Relaxed structures: P6/mmm ScB2(11-20) on 4H SiC(11-20)

3 cells of ScB2(11-20) on 1 of SiC(11-20), with [1-100] along [1-100]; the film is strained by −2.2% and −5.0% in the plane and +0.9% along its normal. The learned potential PET-MAD placed the film on the substrate, for up to three pairs of terminations. DFT then relaxed up to 6 Å on each side of the interface, with the rest of the substrate held and the rest of the film rigid, and the same atoms of each slab alone.

The interface (48 B, 48 C, 24 Sc and 48 Si atoms), relaxed in r2SCAN+rVV10:
168
Lattice="5.3243 0 0 0 10.0628 0 0 0 43.2" pbc="T T F"
C 2.645 1.851 6.712
C 2.679 6.88 6.717
C 0.902 4.351 6.794
C 4.418 9.383 6.795
Si 2.85 0.123 6.954
Si 1.081 2.62 6.981
Si 2.468 5.153 6.957
Si 4.242 7.652 6.984
Si 3.545 2.509 8.203
C 3.55 4.388 8.248
Si 5.302 5.022 8.229
Si 1.777 7.544 8.204
C 1.769 9.423 8.248
Si 0.018 10.053 8.231
C 5.302 1.866 8.25
C 0.02 6.898 8.25
C 2.665 1.886 9.788
Si 0.885 2.518 9.819
C 0.871 4.41 9.8
Si 2.649 5.029 9.815
C 2.658 6.919 9.787
Si 4.438 7.549 9.819
C 4.45 9.441 9.803
Si 2.672 10.06 9.815
C 5.322 1.882 11.339
Si 3.547 2.513 11.332
C 3.547 4.406 11.336
Si 5.322 5.027 11.339
C 0.002 6.913 11.339
Si 1.776 7.545 11.333
C 1.777 9.437 11.336
Si 0.002 10.059 11.339
C 2.662 1.884 12.873
Si 0.887 2.515 12.873
C 0.887 4.407 12.873
Si 2.662 5.03 12.873
C 2.662 6.916 12.873
Si 4.437 7.546 12.873
C 4.437 9.438 12.873
Si 2.662 10.062 12.873
C 0 1.884 14.41
Si 3.549 2.515 14.41
C 3.549 4.407 14.41
Si 0 5.03 14.41
C 0 6.916 14.41
Si 1.775 7.546 14.41
C 1.775 9.438 14.41
Si 0 10.062 14.41
C 2.662 1.884 15.947
Si 0.887 2.515 15.947
C 0.887 4.407 15.947
Si 2.662 5.03 15.947
C 2.662 6.916 15.947
Si 4.437 7.546 15.947
C 4.437 9.438 15.947
Si 2.662 10.062 15.947
C 0 1.884 17.484
Si 3.549 2.515 17.484
C 3.549 4.407 17.484
Si 0 5.03 17.484
C 0 6.916 17.484
Si 1.775 7.546 17.484
C 1.775 9.438 17.484
Si 0 10.062 17.484
C 2.646 1.876 19.011
Si 0.875 2.513 19.031
C 0.894 4.406 19.014
Si 2.662 5.037 18.991
C 2.659 6.923 19.016
Si 4.438 7.546 19.033
C 4.456 9.439 19.038
Si 2.673 10.057 19.036
Si 3.51 2.516 20.538
C 3.56 4.404 20.479
Si 0.004 5.024 20.544
Si 0.035 -0.001 20.58
C 5.285 1.885 20.58
C 5.322 6.913 20.587
Si 1.772 7.559 20.555
C 1.816 9.444 20.606
Si 2.7 5.055 21.995
C 2.572 1.862 22.066
Si 0.807 2.503 22.143
C 0.958 4.386 22.069
C 2.653 6.92 22.061
Si 4.42 7.542 22.138
C 4.528 9.439 22.142
Si 2.753 10.051 22.167
C 3.673 4.431 23.345
Si 3.404 2.667 23.49
Si 0.032 5.046 23.515
Si 1.749 7.435 23.633
C 5.185 1.913 23.742
C 5.292 6.913 23.676
C 1.988 9.366 23.749
Si 0.187 10.038 23.681
B 0.406 2.624 25.164
B 0.255 6.266 25.286
Sc 3.778 7.934 25.311
Sc 3.772 1.049 25.441
B 2.083 2.662 25.386
Sc 3.639 4.539 25.438
B 1.98 6.414 25.436
B 1.817 9.544 25.427
B 0.159 9.536 25.629
Sc 1.061 4.51 26.758
B 2.891 2.797 26.931
B 4.665 2.801 26.874
B 4.609 6.237 26.887
B 2.854 6.259 26.918
Sc 1.093 1.152 27.025
Sc 1.056 7.873 27.031
B 2.833 9.531 26.955
B 4.584 9.533 27.034
Sc 3.743 1.166 28.541
B 1.983 2.846 28.509
B 0.224 2.852 28.489
Sc 3.761 4.513 28.475
B 0.203 6.179 28.497
B 1.964 6.175 28.505
Sc 3.735 7.859 28.546
B 1.952 9.542 28.55
B 0.176 9.535 28.578
Sc 1.081 1.166 30.11
B 2.865 2.845 30.095
B 4.632 2.85 30.089
Sc 1.084 4.513 30.091
B 2.86 6.179 30.094
B 4.625 6.172 30.092
Sc 1.078 7.856 30.114
B 2.857 9.543 30.119
B 4.623 9.542 30.132
Sc 3.743 1.157 31.689
B 0.196 2.834 31.69
B 1.966 2.834 31.688
Sc 3.743 4.511 31.689
B 0.196 6.188 31.69
B 1.966 6.188 31.688
Sc 3.743 7.865 31.689
B 0.196 9.542 31.69
B 1.966 9.543 31.688
Sc 1.081 1.157 33.279
B 2.855 2.833 33.252
B 4.632 2.833 33.25
Sc 1.081 4.511 33.279
B 2.855 6.187 33.252
B 4.632 6.187 33.25
Sc 1.081 7.865 33.279
B 2.855 9.541 33.252
B 4.632 9.541 33.25
Sc 3.743 1.156 34.789
Sc 3.743 4.511 34.789
Sc 3.743 7.865 34.789
B 0.213 2.832 34.873
B 1.949 2.833 34.87
B 0.213 6.186 34.873
B 1.949 6.187 34.87
B 0.213 9.541 34.873
B 1.949 9.541 34.87
B 2.934 2.835 36.284
B 4.554 2.836 36.28
B 2.934 6.189 36.284
B 4.554 6.19 36.28
B 2.934 9.543 36.284
B 4.554 9.544 36.28
Sc 1.085 1.157 36.551
Sc 1.085 4.511 36.551
Sc 1.085 7.865 36.551

The strained slab of P6/mmm ScB2(11-20) alone (48 B and 24 Sc atoms), relaxed in r2SCAN+rVV10:
72
Lattice="5.3243 0 0 0 10.0628 0 0 0 25.6" pbc="T T F"
Sc 3.731 1.159 7.083
Sc 3.731 4.513 7.083
Sc 3.731 7.867 7.083
B 0.256 2.836 7.38
B 1.881 2.836 7.38
B 0.256 6.19 7.38
B 1.881 6.19 7.38
B 0.256 9.544 7.38
B 1.881 9.544 7.38
B 2.865 2.836 8.801
B 4.596 2.836 8.801
B 2.865 6.19 8.801
B 4.596 6.19 8.801
B 2.865 9.544 8.801
B 4.596 9.544 8.801
Sc 1.068 1.159 8.869
Sc 1.068 4.513 8.869
Sc 1.068 7.867 8.869
Sc 3.731 1.159 10.385
B 0.179 2.836 10.428
B 1.957 2.836 10.428
Sc 3.731 4.513 10.385
B 0.18 6.19 10.428
B 1.957 6.19 10.428
Sc 3.731 7.867 10.385
B 0.179 9.544 10.428
B 1.957 9.544 10.428
Sc 1.068 1.159 11.991
B 2.852 2.836 12.002
B 4.609 2.836 12.002
Sc 1.068 4.513 11.991
B 2.852 6.19 12.002
B 4.609 6.19 12.002
Sc 1.068 7.867 11.991
B 2.852 9.544 12.002
B 4.609 9.544 12.002
Sc 3.73 1.159 13.587
B 0.183 2.836 13.587
B 1.954 2.836 13.586
Sc 3.73 4.513 13.587
B 0.183 6.19 13.587
B 1.954 6.19 13.586
Sc 3.73 7.867 13.587
B 0.183 9.544 13.587
B 1.954 9.544 13.586
B 2.843 2.835 15.149
B 4.62 2.834 15.148
B 2.843 6.189 15.149
B 4.62 6.189 15.148
B 2.843 9.543 15.149
B 4.62 9.543 15.148
Sc 1.068 1.159 15.177
Sc 1.068 4.513 15.177
Sc 1.068 7.867 15.177
Sc 3.731 1.158 16.686
Sc 3.731 4.513 16.686
Sc 3.731 7.867 16.686
B 0.201 2.834 16.77
B 1.937 2.835 16.768
B 0.201 6.188 16.77
B 1.937 6.189 16.768
B 0.201 9.543 16.77
B 1.937 9.543 16.768
B 2.922 2.837 18.182
B 4.541 2.838 18.177
B 2.922 6.191 18.182
B 4.541 6.192 18.177
B 2.922 9.545 18.182
B 4.541 9.546 18.177
Sc 1.073 1.159 18.448
Sc 1.073 4.513 18.448
Sc 1.073 7.867 18.448
